Relaxed structures: P63/mmc PtSb(10-10) on P63/mmc Ru(10-10)

1 cell of PtSb(10-10) on 2 of Ru(10-10), with [1-210] along [0001]; the film is strained by +2.6% and −2.2% in the plane and −0.2% along its normal. The learned potential PET-MAD placed the film on the substrate, for up to three pairs of terminations. DFT then relaxed up to 6 Å on each side of the interface, with the rest of the substrate held and the rest of the film rigid, and the same atoms of each slab alone.

The interface (8 Pt, 20 Ru and 8 Sb atoms), relaxed in r2SCAN+rVV10:
36
Lattice="0 4.2669 0 -5.3983 0 0 0 0 38.4" pbc="T T F"
Ru -5.397 3.196 7.046
Ru -2.698 3.196 7.046
Ru -4.047 1.063 7.708
Ru -1.348 1.063 7.708
Ru -4.05 3.199 9.232
Ru -1.35 3.199 9.232
Ru -2.699 1.065 10.001
Ru 0 1.065 10.001
Ru -2.7 3.2 11.586
Ru -0.001 3.2 11.586
Ru -4.049 1.066 12.328
Ru -1.35 1.066 12.355
Ru -4.049 3.199 13.907
Ru -1.35 3.199 13.948
Ru -5.386 1.066 14.685
Ru -2.712 1.065 14.685
Ru -5.335 3.199 16.198
Ru -2.763 3.199 16.198
Ru -1.349 1.065 16.916
Ru -4.05 1.064 17.066
Sb -1.357 3.198 18.527
Pt -5.384 1.063 19.584
Pt -2.726 1.066 19.586
Sb -4.056 3.198 20.751
Sb -1.355 1.064 21.979
Pt -2.704 3.2 23.16
Pt -0.009 3.195 23.159
Sb -4.056 1.064 24.342
Sb -1.356 3.198 25.576
Pt -2.704 1.066 26.738
Pt -0.011 1.062 26.739
Sb -4.057 3.196 27.887
Sb -1.355 1.061 29.202
Pt -2.711 3.196 30.226
Pt -0.005 3.191 30.23
Sb -4.054 1.061 31.399

The slab of P63/mmc Ru(10-10) alone (20 Ru atoms), relaxed in r2SCAN+rVV10:
20
Lattice="0 4.2669 0 -5.3983 0 0 0 0 23.04" pbc="T T F"
Ru -5.397 3.196 6.604
Ru -2.698 3.196 6.604
Ru -4.047 1.063 7.265
Ru -1.348 1.063 7.265
Ru -4.05 3.199 8.789
Ru -1.35 3.199 8.789
Ru -2.699 1.065 9.559
Ru 0 1.065 9.559
Ru -2.7 3.2 11.143
Ru -0.001 3.2 11.143
Ru -4.049 1.066 11.894
Ru -1.35 1.066 11.894
Ru -4.049 3.199 13.482
Ru -1.35 3.199 13.482
Ru -2.7 1.066 14.236
Ru -0.001 1.066 14.236
Ru -2.7 3.199 15.78
Ru 0 3.199 15.78
Ru -4.049 1.066 16.472
Ru -1.35 1.066 16.472

The strained slab of P63/mmc PtSb(10-10) alone (8 Pt and 8 Sb atoms), relaxed in r2SCAN+rVV10:
16
Lattice="0 4.2669 0 -5.3983 0 0 0 0 25.92" pbc="T T F"
Sb -1.359 3.196 6.523
Pt -2.704 1.062 7.697
Pt -0.012 1.063 7.697
Sb -4.058 3.196 8.675
Sb -1.358 1.064 10.047
Pt -2.714 3.199 11.16
Pt -0.002 3.197 11.162
Sb -4.057 1.065 12.344
Sb -1.358 3.198 13.578
Pt -2.705 1.066 14.739
Pt -0.013 1.062 14.741
Sb -4.059 3.197 15.888
Sb -1.357 1.062 17.204
Pt -2.712 3.196 18.228
Pt -0.007 3.191 18.231
Sb -4.056 1.062 19.401
